Relaxed surfaces of La7Mo7O30 (R-3)

Miller indices refer to the conventional cell with roughly a = 17.3 Å, c = 6.9 Å. A slab's termination, or an adsorbate's site, needn't be the most stable one. Unless it was free, the lattice is the bulk crystal's, which may come from another functional.

A (11-20) slab with OH added as an adsorbate (1 H, 7 La, 7 Mo and 31 O atoms, net moment 2 μB), relaxed in r2SCAN with the first 23 atoms held:
46
Lattice="6.841 0 0 2.2803 9.8603 0 0 0 24.8136" pbc="T T F"
O 0.185 0.665 6.676
O 7.136 8.724 7.019
Mo 5.77 0.125 7.803
La 2.353 0.189 7.786
O 4.469 1.443 7.794
O 2.083 2.931 8.056
O 2.151 6.381 8.179
O 4.727 7.683 8.177
O 2.607 9.048 8.779
O 6.58 1.719 9.264
O 6.824 4.336 9.332
La 6.788 6.923 9.287
Mo 3.353 7.036 9.272
Mo 1.145 2.956 9.523
O 6.987 9.346 9.611
La 4.578 3.11 9.655
O 4.33 5.637 9.845
O 2.146 1.075 9.94
O 2.059 7.261 10.635
O 2.418 3.598 10.677
O 4.509 8.187 10.795
La 0 0 11.157
Mo 3.421 0 11.157
O 4.674 1.518 11.427
O 6.585 6.362 11.631
O 7.144 2.528 11.674
O 4.859 4.057 12.165
O 7.057 8.847 12.34
O 2.288 0.513 12.663
O 2.161 5.537 12.699
Mo 7.924 6.965 12.72
La 4.47 6.535 12.922
Mo 5.854 2.802 12.975
O 2.568 8.127 13.097
La 2.453 3.175 13.214
O 6.593 0.816 13.522
O 4.48 2.141 14.058
O 6.935 3.596 14.092
O 7.035 6.96 14.226
O 3.75 4.891 14.534
Mo 3.368 9.733 14.53
La 6.771 9.672 14.505
O 4.676 8.433 14.567
O 2.035 1.163 15.236
H 4.332 4.565 15.229
O 8.976 9.252 15.687

A (11-20) slab with OH added as an adsorbate (1 H, 7 La, 7 Mo and 31 O atoms, net moment 2 μB), relaxed in r2SCAN with the first 23 atoms held:
46
Lattice="6.841 0 0 2.2803 9.8603 0 0 0 24.8136" pbc="T T F"
O 0.185 0.665 6.676
O 7.136 8.724 7.019
Mo 5.77 0.125 7.803
La 2.353 0.189 7.786
O 4.469 1.443 7.794
O 2.083 2.931 8.056
O 2.151 6.381 8.179
O 4.727 7.683 8.177
O 2.607 9.048 8.779
O 6.58 1.719 9.264
O 6.824 4.336 9.332
La 6.788 6.923 9.287
Mo 3.353 7.036 9.272
Mo 1.145 2.956 9.523
O 6.987 9.346 9.611
La 4.578 3.11 9.655
O 4.33 5.637 9.845
O 2.146 1.075 9.94
O 2.059 7.261 10.635
O 2.418 3.598 10.677
O 4.509 8.187 10.795
La 0 0 11.157
Mo 3.421 0 11.157
O 4.577 1.503 11.399
O 6.725 6.269 11.648
O 7.041 2.641 11.755
O 4.769 4.033 12.066
O 7.04 8.814 12.342
O 2.221 0.512 12.614
La 4.577 6.549 12.721
Mo 8.035 6.915 12.764
O 2.305 5.501 12.925
La 2.419 2.95 13.021
O 2.607 8.13 13.036
Mo 5.857 3.034 13.173
O 6.632 0.779 13.565
O 4.523 2.144 14.074
O 7.254 3.429 14.204
O 5.169 4.745 14.278
O 7.17 6.995 14.271
O 4.726 8.376 14.449
La 6.831 9.639 14.518
Mo 3.405 9.679 14.521
H 5.771 4.874 15.019
O 2.145 1.044 15.246
O 2.197 9.151 15.688

A (11-20) slab with OH added as an adsorbate (1 H, 7 La, 7 Mo and 31 O atoms, net moment 2 μB), relaxed in r2SCAN with the first 23 atoms held:
46
Lattice="6.841 0 0 2.2803 9.8603 0 0 0 24.8136" pbc="T T F"
O 0.185 0.665 6.676
O 7.136 8.724 7.019
Mo 5.77 0.125 7.803
La 2.353 0.189 7.786
O 4.469 1.443 7.794
O 2.083 2.931 8.056
O 2.151 6.381 8.179
O 4.727 7.683 8.177
O 2.607 9.048 8.779
O 6.58 1.719 9.264
O 6.824 4.336 9.332
La 6.788 6.923 9.287
Mo 3.353 7.036 9.272
Mo 1.145 2.956 9.523
O 6.987 9.346 9.611
La 4.578 3.11 9.655
O 4.33 5.637 9.845
O 2.146 1.075 9.94
O 2.059 7.261 10.635
O 2.418 3.598 10.677
O 4.509 8.187 10.795
La 0 0 11.157
Mo 3.421 0 11.157
O 4.535 1.616 11.455
O 6.672 6.268 11.623
O 7.015 2.592 11.678
O 6.927 8.815 12.263
O 4.755 4.17 12.435
O 2.066 0.54 12.527
La 4.523 6.735 12.693
Mo 7.936 6.947 12.778
O 2.253 5.56 12.985
O 2.511 8.173 13.029
Mo 5.765 2.813 13.084
La 2.327 2.938 13.062
O 6.474 0.828 13.541
O 4.378 2.189 14.128
O 6.936 3.531 14.15
O 6.972 6.95 14.221
O 4.669 8.47 14.402
Mo 3.34 9.747 14.457
La 6.747 9.699 14.981
O 1.949 1.245 15.1
O 2.259 9.152 15.679
O 6.386 9.821 17.044
H 6.347 9.855 17.999

A (11-20) slab (7 La, 7 Mo and 30 O atoms, net moment 3 μB), relaxed in r2SCAN with the first 23 atoms held:
44
Lattice="6.841 0 0 2.2803 9.8603 0 0 0 24.8136" pbc="T T F"
O 0.185 0.665 6.676
O 7.136 8.724 7.019
Mo 5.77 0.125 7.803
La 2.353 0.189 7.786
O 4.469 1.443 7.794
O 2.083 2.931 8.056
O 2.151 6.381 8.179
O 4.727 7.683 8.177
O 2.607 9.048 8.779
O 6.58 1.719 9.264
O 6.824 4.336 9.332
La 6.788 6.923 9.287
Mo 3.353 7.036 9.272
Mo 1.145 2.956 9.523
O 6.987 9.346 9.611
La 4.578 3.11 9.655
O 4.33 5.637 9.845
O 2.146 1.075 9.94
O 2.059 7.261 10.635
O 2.418 3.598 10.677
O 4.509 8.187 10.795
La 0 0 11.157
Mo 3.421 0 11.157
O 4.611 1.676 11.522
O 6.704 6.261 11.637
O 7.064 2.597 11.678
O 6.975 8.784 12.375
O 4.793 4.225 12.47
O 2.131 0.513 12.703
La 4.546 6.75 12.659
Mo 7.978 6.901 12.79
Mo 5.769 2.824 13.04
La 2.334 2.935 13.026
O 2.299 5.523 12.98
O 2.541 8.139 13.05
O 6.514 0.81 13.535
O 4.397 2.177 14.137
O 6.971 3.478 14.133
O 7.041 6.928 14.258
O 4.653 8.416 14.519
Mo 3.354 9.736 14.51
La 6.772 9.669 14.527
O 1.988 1.136 15.294
O 8.939 9.194 15.637

A (11-20) slab (7 La, 7 Mo and 30 O atoms, net moment 3 μB), relaxed in HSE06+D4 with the first 23 atoms held:
44
Lattice="6.841 0 0 2.2803 9.8603 0 0 0 24.8136" pbc="T T F"
O 0.185 0.665 6.676
O 7.136 8.724 7.019
Mo 5.77 0.125 7.803
La 2.353 0.189 7.786
O 4.469 1.443 7.794
O 2.083 2.931 8.056
O 2.151 6.381 8.179
O 4.727 7.683 8.177
O 2.607 9.048 8.779
O 6.58 1.719 9.264
O 6.824 4.336 9.332
La 6.788 6.923 9.287
Mo 3.353 7.036 9.272
Mo 1.145 2.956 9.523
O 6.987 9.346 9.611
La 4.578 3.11 9.655
O 4.33 5.637 9.845
O 2.146 1.075 9.94
O 2.059 7.261 10.635
O 2.418 3.598 10.677
O 4.509 8.187 10.795
La 0 0 11.157
Mo 3.421 0 11.157
O 4.614 1.709 11.497
O 6.713 6.295 11.623
O 7.065 2.603 11.657
O 7.027 8.794 12.362
O 4.836 4.232 12.461
La 4.548 6.77 12.632
O 2.085 0.533 12.677
Mo 7.999 6.91 12.754
O 2.303 5.542 12.932
Mo 5.774 2.827 13.014
La 2.327 2.912 12.984
O 2.562 8.136 13.017
O 6.517 0.816 13.503
O 4.407 2.176 14.088
O 6.972 3.46 14.095
O 7.093 6.937 14.218
O 4.683 8.45 14.456
Mo 3.381 9.746 14.454
La 6.823 9.671 14.477
O 1.968 1.144 15.249
O 2.132 9.193 15.564

A (12-32) slab (28 La, 28 Mo and 120 O atoms, net moment 8 μB), relaxed in r2SCAN+U with the first 76 atoms held:
176
Lattice="10.8743 0 0 -2.8957 18.183 0 0 0 28.9141" pbc="T T F"
O 2.45 5.422 12.2
O 3.406 12.515 12.235
O 5.814 1.247 12.268
O 5.004 15.963 12.311
O 7.203 11.187 12.447
O 0.999 17.232 12.375
La 1.77 2.987 12.509
Mo 5.554 11.843 12.491
O 4.862 6.52 12.562
O -0.748 6.933 12.579
La 8.749 4.772 12.682
Mo -0.754 17.533 12.74
O -2.811 17.811 12.702
Mo 1.928 13.588 12.817
La 6.404 8.4 12.887
Mo 9.426 1.068 12.993
La 2.541 10.16 12.993
La -1.321 11.92 13.099
Mo 5.837 2.787 13.247
Mo 3.154 6.732 13.169
O 7.893 2.508 13.284
La 7.208 15.548 13.305
O 5.831 13.386 13.407
O 0.221 13.8 13.424
Mo -0.471 8.476 13.496
O 8.755 9.132 13.54
La 3.313 17.332 13.477
O 4.084 3.087 13.612
O 2.165 0.889 13.718
O 0.079 4.356 13.675
O 1.677 7.804 13.751
O 2.633 14.897 13.787
O 7.335 6.342 14.104
O 4.227 8.491 14.109
O 4.74 11.106 14.062
O -0.993 16.441 14.119
O 0.191 10.298 14.239
O 5.465 18.132 14.449
O 2.159 12.347 14.465
O 10.329 1.999 14.675
O 6.293 3.805 14.805
O 3.185 5.954 14.81
O 8.618 14.038 14.795
O 5.78 1.191 14.852
O 4.991 15.582 15.127
O 8.843 4.492 15.163
O -0.433 7.94 15.239
O 8.355 11.407 15.196
O 6.436 9.209 15.302
O 1.765 3.164 15.375
Mo 0.117 3.82 15.418
La 4.311 13.147 15.437
O 7.403 16.68 15.49
O 1.793 17.093 15.507
O 2.627 9.788 15.63
La 0.416 14.931 15.61
Mo 7.365 5.565 15.745
Mo 4.683 9.51 15.667
La 0.967 0.376 15.815
La 7.979 2.137 15.921
Mo 1.094 11.228 15.921
La 4.116 3.897 16.027
Mo 5.696 16.891 16.097
La 1.771 7.525 16.232
O -0.439 12.668 16.212
Mo 8.379 12.946 16.174
O 0.394 5.363 16.335
Mo 4.966 0.453 16.423
O 5.658 5.776 16.352
La 8.75 9.309 16.405
O 3.317 1.109 16.467
O 6.625 13.247 16.54
O 4.706 11.049 16.646
O 2.62 14.516 16.603
O 8.07 6.874 16.714
O 4.218 17.964 16.679
O 3.116 2.421 7.773
O -0.409 4.461 7.966
O 2.187 0.01 8.883
O 6.667 5.687 8.958
O 4.738 10.548 8.955
O 0.938 12.002 9.105
O 7.764 13.227 9.137
O -0.978 14.984 9.226
Mo 2.993 1.674 9.286
O 0.737 2.281 9.263
O 9.421 6.816 9.291
O 7.13 8.59 9.278
O 5.495 17.53 9.258
Mo -0.499 3.593 9.413
O 4.037 7.297 9.432
O 0.486 9.22 9.359
O 4.62 0.895 9.518
O 8.725 2.905 9.576
Mo 7.709 6.947 9.613
O 4.433 14.882 9.628
La 6.974 10.947 9.754
La 3.371 12.498 9.823
Mo 3.99 9.049 10.001
La 0.786 16.64 10.043
Mo 8.441 14.517 10.101
Mo 0.421 10.787 10.245
La 0.069 0.115 10.268
La 6.918 1.421 10.282
O 3.192 3.255 10.372
O 7.142 15.776 10.412
La 4.651 5.173 10.507
O 2.553 10.408 10.533
O -1.36 11.023 10.521
Mo 4.859 16.354 10.474
La 0.74 7.227 10.625
O -0.128 4.782 10.741
O 5.556 12.461 10.726
O 3.229 17.108 10.682
O 2.136 0.931 11.22
O 1.802 14.327 11.167
O -1.258 16.526 11.22
O 7.517 6.713 11.378
O 5.195 9.813 11.466
O 8.469 0.202 11.568
O 6.21 3.812 11.609
O 2.88 8.025 11.622
O 8.661 13.869 11.749
O 10.447 2.156 11.777
O 0.314 9.181 11.921
O 0.834 11.764 11.884
O 9.686 0.533 17.03
O 10.206 3.115 16.993
O 0.073 10.14 17.137
O -1.037 16.611 17.165
O 7.64 4.271 17.292
O 4.31 8.484 17.305
O 2.051 12.095 17.346
O 5.325 2.483 17.448
O 3.003 5.583 17.536
O 8.384 11.366 17.694
O -1.992 13.953 17.694
O 5.822 16.152 17.747
O -0.226 7.514 18.173
O 4.395 13.372 18.232
O 2.068 18.018 18.188
La 9.78 5.07 18.289
O 1.006 1.274 18.393
O 7.967 1.888 18.381
La 5.869 7.123 18.407
Mo 2.766 14.125 18.44
O 7.328 9.042 18.543
O 0.482 14.703 18.502
La 3.602 10.875 18.632
La -0.423 12.181 18.646
Mo 10.099 1.509 18.669
Mo -0.817 15.962 18.813
Mo 6.53 3.247 18.913
La 6.839 13.839 18.872
La 4.254 17.981 19.091
La 3.546 1.35 19.16
Mo 2.811 5.35 19.301
O 1.795 9.392 19.338
O 3.191 15.597 19.286
O 5.9 11.401 19.396
O 6.483 5 19.482
Mo 0.144 8.703 19.501
O 10.034 3.077 19.555
O 3.39 3.706 19.636
O 1.099 5.48 19.623
Mo 7.527 10.622 19.628
O -1.091 10.015 19.651
O 2.129 12.949 19.656
O -2.272 15.495 19.688
O 9.582 0.294 19.809
O -0.14 17.252 19.777
O 5.782 1.748 19.959
O 3.853 6.609 19.956
O 8.333 12.287 20.031
O 0.054 7.836 20.948
O 7.404 9.875 21.141

A (02-21) slab (21 La, 21 Mo and 90 O atoms, net moment 5 μB), relaxed in r2SCAN+U with the first 61 atoms held:
132
Lattice="10.8743 0 0 -2.5414 10.5731 0 0 0 31.5174" pbc="T T F"
O -0.221 8.905 12.243
La -0.967 4.566 12.492
O 3.761 5.615 12.479
O 5.094 3.313 12.633
La 9.104 0.367 12.821
O 2.981 1.277 12.855
Mo 5.908 5.029 12.895
Mo 5.037 1.091 13.065
O 0.545 2.716 13.205
O 1.21 5.53 13.249
O 2.257 9.911 13.204
O 5.87 6.776 13.42
O 8.241 8.595 13.356
O 6.791 1.227 13.518
O 7.557 4.7 13.464
La 3.666 7.832 13.628
La 2.896 3.674 14.014
La -0.416 10.09 14.399
O -0.999 6.122 14.509
O -0.079 0.573 14.607
O 9.109 2.648 14.563
O 5.883 9.327 14.671
O 4.581 1.818 14.778
O 5.246 4.632 14.822
O 0.993 8.011 14.823
Mo 0.754 6.258 14.963
Mo -0.117 2.32 15.132
O 2.811 6.071 15.173
La 7.561 6.982 15.206
O 0.697 4.035 15.394
O 2.031 1.733 15.548
La 6.758 2.782 15.535
O 3.471 9.017 15.785
O -1.793 8.801 16.138
O 7.956 4.809 16.276
Mo 5.178 9.404 16.299
O 5.409 7.344 16.412
Mo 4.344 5.511 16.531
O 0.998 10.396 16.496
O 7.689 0.626 16.566
O 3.278 3.679 16.65
Mo 3.509 1.619 16.763
O 0.731 6.213 16.786
O -0.394 2.222 16.924
O 5.216 2.006 17.277
La 1.929 8.241 17.527
O 6.656 9.29 17.514
O 7.99 6.988 17.668
La 1.126 4.041 17.856
O 5.877 4.951 17.889
Mo -2.071 8.703 17.93
Mo 7.933 4.765 18.099
O 7.694 3.012 18.239
O 3.441 6.39 18.24
O 4.106 9.205 18.283
O 2.804 1.696 18.391
O -0.422 8.374 18.499
O -2.108 10.45 18.455
O 9.686 4.901 18.553
La 9.103 0.933 18.663
La 5.791 7.348 19.048
O 7.696 8.361 8.024
O 9.359 1.992 8.479
La 8.053 10.26 8.967
O 6.649 2.774 9.192
La 7.404 6.706 9.363
O 3.072 9.454 9.393
O 5.154 7.563 9.505
O 5.67 10.444 9.51
O 8.744 4.551 9.64
Mo 8.366 2.824 9.652
O 3.245 5.356 9.692
O -1.098 8.941 9.936
O 2.602 1.34 10.055
Mo 4.655 9.135 10.096
La 4.45 3.225 10.283
O 0.129 2.826 10.545
La 1.049 9.786 10.582
O 0.636 5.48 10.784
O 7.333 8.746 10.785
O 6.122 5.144 11.116
Mo 2.336 5.746 11.143
O 5.133 1.122 11.249
Mo 1.36 1.996 11.399
O 8.568 2.314 11.393
O 2.4 7.554 11.39
O 8.942 6.676 11.468
O 2.517 3.644 11.557
O 0.341 0.267 11.652
Mo -1.917 8.446 11.665
O 4.74 9.314 11.902
La 4.954 3.311 19.398
O 1.796 9.812 19.488
O 0.469 2.316 19.679
O 2.785 4.183 19.703
O 7.49 5.507 19.818
O 1.163 6.48 19.779
O 6.379 1.092 19.885
O 8.177 8.388 19.927
Mo 3.519 9.883 19.948
La 2.022 0.093 20.149
Mo 2.841 6.042 20.134
O 5.701 9.809 20.219
O 4.916 5.514 20.53
O 3.663 7.893 20.467
La -1.248 6.417 20.586
O 8.875 2.144 21.019
O -0.021 0.293 21.386
Mo -0.2 2.502 21.358
O -0.143 4.459 21.532
O 6.281 7.45 21.538
Mo 7.133 9.344 21.519
O 3.442 1.625 21.649
O 6.267 3.549 21.636
O -0.157 8.671 21.708
O 3.379 9.979 21.799
Mo 6.388 5.365 21.884
O 2.672 5.95 22.136
La 7.174 1.289 22.297
O 8.073 5.625 22.359
La 4.27 7.864 22.751
O 0.645 2.431 22.94
O 5.926 9.838 22.924
La 1.285 4.715 23.31
O 5.443 5.673 23.323
Mo 3.537 1.491 23.421
Mo 0.508 8.481 23.398
O 5.232 1.422 23.842
O -0.035 6.832 23.807
O 2.205 8.458 23.913
O 0.23 10.459 23.882
O 2.92 2.932 24.203

A (02-21) slab (21 La, 21 Mo and 90 O atoms, net moment 9 μB), relaxed in r2SCAN+U with the first 75 atoms held:
132
Lattice="10.8743 0 0 -2.5414 10.5731 0 0 0 32.2738" pbc="T T F"
La -0.967 4.566 12.098
O 3.761 5.615 12.085
O 5.094 3.313 12.239
La 9.104 0.367 12.427
O 2.981 1.277 12.461
Mo 5.908 5.029 12.501
Mo 5.037 1.091 12.671
O 0.545 2.716 12.811
O 2.257 9.911 12.81
O 1.21 5.53 12.855
O 5.87 6.776 13.026
O 8.241 8.595 12.962
O 6.791 1.227 13.124
O 7.557 4.7 13.07
La 3.666 7.832 13.234
La 2.896 3.674 13.62
La -0.416 10.09 14.005
O -0.999 6.122 14.115
O -0.079 0.573 14.213
O 9.109 2.648 14.169
O 5.883 9.327 14.277
O 4.581 1.818 14.384
O 5.246 4.632 14.428
O 0.993 8.011 14.429
Mo 0.754 6.258 14.568
Mo -0.117 2.32 14.738
O 2.811 6.071 14.778
La 7.561 6.982 14.812
O 0.697 4.035 15
La 6.758 2.782 15.141
O 2.031 1.733 15.154
O 3.471 9.017 15.391
O -1.793 8.801 15.744
O 7.956 4.809 15.882
Mo 5.178 9.404 15.905
O 5.409 7.344 16.018
Mo 4.344 5.511 16.137
O 0.998 10.396 16.101
O 7.689 0.626 16.172
O 3.278 3.679 16.256
Mo 3.509 1.619 16.369
O 0.731 6.213 16.392
O -0.394 2.222 16.53
O 5.216 2.006 16.883
La 1.929 8.241 17.133
O 6.656 9.29 17.12
O 7.99 6.988 17.274
La 1.126 4.041 17.461
O 5.877 4.951 17.495
Mo -2.071 8.703 17.536
Mo 7.933 4.765 17.705
O 7.694 3.012 17.845
O 3.441 6.39 17.846
O 4.106 9.205 17.889
O 2.804 1.696 17.997
O -0.422 8.374 18.105
O -2.108 10.45 18.061
O 9.686 4.901 18.159
La 9.103 0.933 18.269
La 5.791 7.348 18.654
La 5.021 3.191 19.04
O 1.897 9.796 19.15
O 2.817 4.247 19.248
O 1.13 6.323 19.204
O 0.446 2.428 19.312
O 7.477 5.492 19.419
O 6.431 1.112 19.464
O 8.142 8.307 19.462
Mo 3.65 9.932 19.603
La 2.124 0.083 19.847
Mo 2.779 5.994 19.773
O 5.706 9.746 19.813
O 3.593 7.709 20.035
O 4.927 5.407 20.189
La -1.22 6.456 20.175
O 9.229 1.866 7.827
La 0.132 0.385 8.726
O 6.949 3.055 8.917
O 5.674 7.692 8.94
O 3.426 9.514 8.92
O 9.2 4.504 9.192
Mo 8.704 2.784 9.262
O 3.327 5.395 9.28
La 7.642 6.243 9.262
O 2.369 0.702 9.45
O 8.457 8.508 9.456
O 6.101 10.48 9.477
Mo 4.976 9.14 9.662
O -0.07 2.301 9.776
La 4.591 3.341 9.914
O 0.665 5.436 10.335
La 1.36 9.747 10.266
O 6.104 5.152 10.661
Mo 2.354 5.695 10.729
O 5.118 1.132 10.813
O 2.407 7.529 10.941
O 2.558 3.6 11.037
Mo 1.44 1.82 11.125
O 8.596 2.404 11.062
O 0.239 0.002 11.184
O 8.762 6.56 11.162
Mo -1.954 8.503 11.314
O 4.923 9.109 11.455
O -0.197 8.892 11.733
O 8.757 2.199 20.477
O 3.75 1.891 20.738
O 10.669 0.325 20.81
Mo -0.331 2.439 20.949
O -0.131 4.41 21.036
O 6.18 7.404 21.131
O -0.041 8.67 21.073
O 6.264 3.471 21.31
Mo 7.288 9.121 21.271
O 3.474 9.928 21.415
Mo 6.337 5.287 21.535
O 2.576 5.852 21.57
O 8.025 5.55 21.93
La 7.389 1.205 22.03
O 8.497 8.416 22.23
La 4.263 7.836 22.406
Mo 3.736 1.729 22.54
O 5.919 9.764 22.541
O 2.779 0.274 22.622
O 0.16 2.438 22.686
O -0.192 6.589 22.834
La 1.021 4.615 22.935
Mo 0.249 8.34 22.902
O 5.39 5.655 22.974
O 5.331 1.487 23.259
O 2.935 3.116 23.276
O 1.995 8.269 23.27
O -0.536 8.956 24.271

A (10-11) slab (14 La, 14 Mo and 60 O atoms, net moment 2 μB), relaxed in r2SCAN+U with the first 32 atoms held:
88
Lattice="10.1245 0 0 -4.2847 9.1732 0 0 0 28.4097" pbc="T T F"
O 2.771 5.128 11.969
La 4.995 4.18 12.386
O 0.711 6.751 12.495
Mo 5.062 7.952 12.589
O -0.711 9.153 12.683
La -0.71 2.55 12.792
O 1.514 1.602 13.209
O 7.76 4.409 13.336
Mo 1.846 5.744 13.416
O 3.182 7.332 13.356
La 5.958 0.133 13.566
O 5.798 6.22 13.573
O 0.772 4.35 13.862
O -1.834 6.931 14.053
O 4.955 2.404 14.211
O 7.758 1.6 14.357
O 3.545 4.595 14.377
O 5.296 8.873 14.488
Mo 7.382 5.486 14.696
La -2.401 9.12 15.003
O 1.734 6.356 15.229
O 0.081 8.644 15.44
O -0.024 2.108 15.544
Mo 4.146 3.248 15.6
O 5.906 4.673 15.61
La 4.285 6.73 15.705
Mo 8.708 1.04 15.81
O 2.663 8.788 15.801
O 2.754 2.179 15.866
O -1.636 4.817 15.971
O -3.29 7.105 16.182
La 0.846 4.341 16.408
O -1.061 8.847 7.082
O 5.38 5.461 7.791
O 0.235 2.368 8.243
Mo -1.325 8.215 8.641
La 3.497 2.919 8.992
O -3.046 7.447 8.992
O 5.554 1.822 9.202
O 1.679 4.581 9.198
O 3.229 8.972 9.239
Mo 5.72 5.882 9.422
La 9.804 0.228 9.61
Mo 0.233 3.488 9.628
O -0.183 7.169 9.616
O 2.621 0.592 9.752
O 8.304 2.252 9.914
O 4.444 4.543 10.089
La 2.291 6.931 10.234
Mo 6.819 1.268 10.318
O 4.742 7.154 10.55
O 6.867 5.165 10.697
O 0.769 2.119 10.844
O -0.54 4.441 11.045
O 1.732 8.92 11.234
O 3.439 2.387 11.371
La -1.623 6.465 11.653
O -3.143 8.597 11.679
O 8.686 0.513 11.767
Mo 2.402 0.969 11.775
O 6.406 2.163 11.884
Mo 1.228 7.962 16.665
O 5.07 8.928 17.043
O 5 2.792 17.123
O 7.864 1.912 17.16
O 3.072 4.63 17.209
O 0.414 6.502 17.459
O 2.964 7.227 17.71
O -2.191 9.056 17.675
La 6.908 3.987 17.976
O 1.053 9.059 18.042
O 5.265 6.135 18.093
Mo -3.308 7.741 18.056
O -0.476 3.825 18.429
Mo 3.634 5.532 18.734
O -2.268 6.482 18.828
La 7.84 0.328 18.987
La 4.198 1.631 19.359
O 6.46 2.127 19.413
O 5.836 8.347 19.39
O 4.41 4.187 19.577
O 1.848 2.71 19.715
La 0.009 6.87 19.841
Mo 0.171 3.185 19.988
O 2.493 6.12 19.956
O -0.837 1.818 20.427
O -0.078 8.864 20.5
O 0.018 4.577 21.059
